Relaxed crystal structures

BaSrGa2Se5 (P63/m), relaxed in r2SCAN:
{"group": "P6_3/m", "cell": {"a": 6.931, "c": 13.017}, "sites": [["Ba", "2b", 0, 0, 0], ["Sr", "2c", "1/3", "2/3", 0.25], ["Ga", "4f", "1/3", "2/3", 0.6481], ["Se", "4f", "1/3", "2/3", 0.0261], ["Se", "6h", 0.3246, 0.114, 0.25]]}

BaSrGa2Se5 (Pbca), relaxed in r2SCAN:
{"group": "Pbca", "cell": {"a": 13.338, "b": 12.841, "c": 11.932}, "sites": [["Sr", "8c", 0.1859, 0.7558, 0.2484], ["Ba", "8c", 0.1908, 0.0283, 0.4998], ["Ga", "8c", 0.0525, 0.1988, 0.9353], ["Ga", "8c", 0.0299, 0.0414, 0.2218], ["Se", "8c", 0.9388, 0.1203, 0.0696], ["Se", "8c", -0.0246, 0.1289, 0.3974], ["Se", "8c", 0.0382, 0.1313, 0.7457], ["Se", "8c", 0.2218, 0.2186, 0.9889], ["Se", "8c", 0.2058, 0.0175, 0.234]]}

BaSrGa2Se5 (C2/c), relaxed in r2SCAN:
{"group": "C2/c", "cell": {"a": 15.149, "b": 16.299, "c": 8.788, "beta": 103.99}, "sites": [["Ba", "8f", 0.1557, 0.109, 0.3955], ["Sr", "8f", 0.3808, 0.9119, 0.4026], ["Ga", "8f", 0.1124, 0.8642, 0.4062], ["Ga", "8f", 0.0766, 0.7002, 0.1018], ["Se", "8f", 0.2262, 0.9407, 0.5784], ["Se", "8f", 0.1157, 0.5938, 0.9487], ["Se", "4e", 0, 0.9563, 0.25], ["Se", "4e", 0, 0.615, 0.25], ["Se", "8f", 0.0428, 0.7799, 0.5708], ["Se", "8f", 0.194, 0.7887, 0.2413]]}

BaSrGa2Se5 (Pca21), relaxed in r2SCAN:
{"group": "Pca2_1", "cell": {"a": 14.391, "b": 6.554, "c": 11.46}, "sites": [["Ba", "4a", 0.1491, 0.5081, 0.215], ["Sr", "4a", 0.1822, -0.0132, 0.9228], ["Ga", "4a", 0.0291, 0.053, 0.2142], ["Ga", "4a", 0.062, 0.4351, 0.9048], ["Se", "4a", 0.9712, 0.263, 0.0557], ["Se", "4a", 0.0165, 0.2396, 0.4002], ["Se", "4a", 0.9332, 0.7553, 0.223], ["Se", "4a", 0.1932, -0.0055, 0.1952], ["Se", "4a", 0.2219, 0.4901, 0.9494]]}

BaSrGa2Se5 (P-1), relaxed in r2SCAN:
{"group": "P-1", "cell": {"a": 7.306, "b": 6.271, "c": 16.575, "alpha": 108.96, "beta": 50.75, "gamma": 108.36}, "sites": [["Ba", "2i", 0.4782, 0.4563, 0.1774], ["Sr", "2i", 0.3799, 0.1674, 0.4396], ["Ga", "2i", 0.9937, 0.9652, 0.0904], ["Ga", "2i", 0.9032, 0.8161, 0.2806], ["Se", "2i", 0.3333, 0.0652, 0.9207], ["Se", "2i", 0.931, 0.1918, 0.2518], ["Se", "2i", 1.04, 0.6133, 0.103], ["Se", "2i", 0.1175, 0.8411, 0.3463], ["Se", "2i", 0.4836, 0.6722, 0.4006]]}

BaSrGa2Se5 (C2/c), relaxed in r2SCAN:
{"group": "C2/c", "cell": {"a": 12.374, "b": 8.104, "c": 12.344, "beta": 111.37}, "sites": [["Ba", "4e", 0, 0.6298, 0.25], ["Sr", "4d", 0.25, 0.25, 0.5], ["Ga", "8f", 0.0659, 0.0238, 0.1349], ["Se", "8f", 0.117, 0.124, 0.9756], ["Se", "4e", 0, 0.2214, 0.25], ["Se", "8f", 0.2128, 0.8351, 0.2291]]}

BaSrGa2Se5 (P21/c), relaxed in r2SCAN:
{"group": "P2_1/c", "cell": {"a": 6.72, "b": 12.649, "c": 12.102, "beta": 90.2}, "sites": [["Ba", "4e", 0.1057, 0.2404, 0.2478], ["Sr", "2a", 0, 0, 0], ["Sr", "2c", 0, 0, 0.5], ["Ga", "4e", 0.4202, 0.7251, 0.0567], ["Ga", "4e", 0.4635, 0.5342, 0.7655], ["Se", "4e", 0.0851, 0.7488, 0.5022], ["Se", "4e", 0.1104, 0.5206, 0.7529], ["Se", "4e", 0.3862, 0.1216, 0.5744], ["Se", "4e", 0.4004, 0.1101, 0.905], ["Se", "4e", 0.404, 0.6434, 0.2386]]}

BaSrGa2Se5 (P-1), relaxed in r2SCAN:
{"group": "P-1", "cell": {"a": 12.917, "b": 6.446, "c": 30.56, "alpha": 63.27, "beta": 107.5, "gamma": 98.3}, "sites": [["Ba", "2i", 0.2286, 0.5025, 0.0482], ["Ba", "2i", 0.1539, 0.5217, 0.2361], ["Ba", "2i", 0.6968, 0.5192, 0.145], ["Ba", "2i", 0.628, 0.5618, 0.3165], ["Sr", "2i", 0.2197, 0.8697, 0.4449], ["Sr", "2i", 0.7178, 0.8592, 0.4416], ["Sr", "2i", 0.9775, 0.3793, 0.4359], ["Sr", "2i", 0.4576, 0.383, 0.4362], ["Ga", "2i", 0.9768, 0.9854, 0.0489], ["Ga", "2i", 0.4784, 1.0218, 0.0448], ["Ga", "2i", 0.9417, 1.0277, 0.1415], ["Ga", "2i", 0.4393, 1.0111, 0.1418], ["Ga", "2i", 0.9142, 0.9992, 0.2437], ["Ga", "2i", 0.4089, 1.0388, 0.2389], ["Ga", "2i", 0.8611, 1.0047, 0.3392], ["Ga", "2i", 0.3499, 0.9949, 0.3406], ["Se", "2i", 0.1473, 1.0038, 0.0298], ["Se", "2i", 0.649, 0.9909, 0.0306], ["Se", "2i", 0.9653, 0.3269, 0.0617], ["Se", "2i", 0.4728, 0.3359, 0.0657], ["Se", "2i", 0.9504, 0.6851, 0.1278], ["Se", "2i", 0.4462, 0.6952, 0.1216], ["Se", "2i", 0.0734, 1.0237, 0.2169], ["Se", "2i", 0.5692, 1.0342, 0.2144], ["Se", "2i", 0.7787, 1.0065, 0.1668], ["Se", "2i", 0.2764, 1.0304, 0.1638], ["Se", "2i", 0.9028, 0.3189, 0.2626], ["Se", "2i", 0.4028, 0.3228, 0.2679], ["Se", "2i", 0.8872, 0.6812, 0.3222], ["Se", "2i", 0.3804, 0.6939, 0.3174], ["Se", "2i", 0.965, 0.8891, 0.4327], ["Se", "2i", 0.4648, 0.8903, 0.4326], ["Se", "2i", 0.6791, 1.0592, 0.3302], ["Se", "2i", 0.1739, 1.0557, 0.335], ["Se", "2i", 0.2228, 0.3646, 0.4453], ["Se", "2i", 0.7164, 0.364, 0.4394]]}

BaSrGa2Se5 (C2/c), relaxed in r2SCAN:
{"group": "C2/c", "cell": {"a": 16.647, "b": 14.802, "c": 8.7, "beta": 105.56}, "sites": [["Sr", "8f", 0.1475, 0.1363, 0.4047], ["Ba", "8f", 0.3375, 0.9118, 0.417], ["Ga", "8f", 0.0962, 0.8798, 0.4212], ["Ga", "8f", 0.0705, 0.6882, 0.1109], ["Se", "8f", 0.1998, 0.961, 0.6131], ["Se", "8f", 0.1535, 0.6265, 0.9565], ["Se", "4e", 0, 0.9804, 0.25], ["Se", "4e", 0, 0.5835, 0.25], ["Se", "8f", 0.0344, 0.7774, 0.5717], ["Se", "8f", 0.1716, 0.7825, 0.285]]}

Ba2Ga2Se5 (Pbca), relaxed in r2SCAN:
{"group": "Pbca", "cell": {"a": 13.478, "b": 12.974, "c": 12.108}, "sites": [["Ba", "8c", 0.1905, 0.7607, 0.2453], ["Ba", "8c", 0.1925, 0.025, 0.498], ["Ga", "8c", 0.0508, 0.2004, 0.9357], ["Ga", "8c", 0.0276, 0.0425, 0.2199], ["Se", "8c", 0.9388, 0.1211, 0.0679], ["Se", "8c", 0.9781, 0.1265, 0.3975], ["Se", "8c", 0.0429, 0.128, 0.7501], ["Se", "8c", 0.217, 0.2209, 0.9915], ["Se", "8c", 0.2021, 0.0204, 0.2319]]}

Ba2Ga2Se5 (C2/c), relaxed in r2SCAN:
{"group": "C2/c", "cell": {"a": 16.432, "b": 15.313, "c": 8.898, "beta": 105.77}, "sites": [["Ba", "8f", 0.1472, 0.1347, 0.3974], ["Ba", "8f", 0.3449, 0.9179, 0.4029], ["Ga", "8f", 0.1015, 0.8762, 0.417], ["Ga", "8f", 0.0713, 0.6924, 0.1157], ["Se", "8f", 0.207, 0.9566, 0.6009], ["Se", "8f", 0.1436, 0.6216, 0.9569], ["Se", "4e", 0, 0.9721, 0.25], ["Se", "4e", 0, 0.5916, 0.25], ["Se", "8f", 0.0392, 0.7756, 0.5633], ["Se", "8f", 0.1767, 0.7852, 0.2767]]}

BaSrGa2Se5 (Pca21), relaxed in r2SCAN:
{"group": "Pca2_1", "cell": {"a": 12.795, "b": 13.34, "c": 11.891}, "sites": [["Ba", "4a", 0.7581, 0.937, 0.245], ["Ba", "4a", 0.0273, 0.9395, 0.5015], ["Sr", "4a", 0.2439, 0.5591, 0.7536], ["Sr", "4a", 0.9765, 0.5499, 0.5061], ["Ga", "4a", 0.2013, 0.7951, 0.9375], ["Ga", "4a", 0.7986, 0.6951, 0.0636], ["Ga", "4a", 0.039, 0.7731, 0.2247], ["Ga", "4a", 0.9606, 0.7168, 0.7792], ["Se", "4a", 0.1187, 0.6828, 0.0716], ["Se", "4a", 0.8827, 0.8089, 0.933], ["Se", "4a", 0.1246, 0.7185, 0.402], ["Se", "4a", 0.8782, 0.7637, 0.5973], ["Se", "4a", 0.1336, 0.7853, 0.747], ["Se", "4a", 0.866, 0.7038, 0.2543], ["Se", "4a", 0.2187, 0.9643, 0.9917], ["Se", "4a", 0.7769, 0.5268, 0.0091], ["Se", "4a", 0.0191, 0.9498, 0.2346], ["Se", "4a", 0.9851, 0.5404, 0.7685]]}

BaSrGa2Se5 (Pbca), relaxed in r2SCAN+rVV10:
{"group": "Pbca", "cell": {"a": 13.188, "b": 12.698, "c": 11.784}, "sites": [["Ba", "8c", 0.1906, 0.7597, 0.2459], ["Sr", "8c", 0.1978, 0.0246, 0.4977], ["Ga", "8c", 0.0476, 0.2022, 0.9372], ["Ga", "8c", 0.0258, 0.0379, 0.2245], ["Se", "8c", 0.9335, 0.1137, 0.0671], ["Se", "8c", 0.9777, 0.1193, 0.4078], ["Se", "8c", 0.045, 0.1357, 0.7437], ["Se", "8c", 0.2166, 0.222, 0.9948], ["Se", "8c", 0.2047, 0.0184, 0.2341]]}
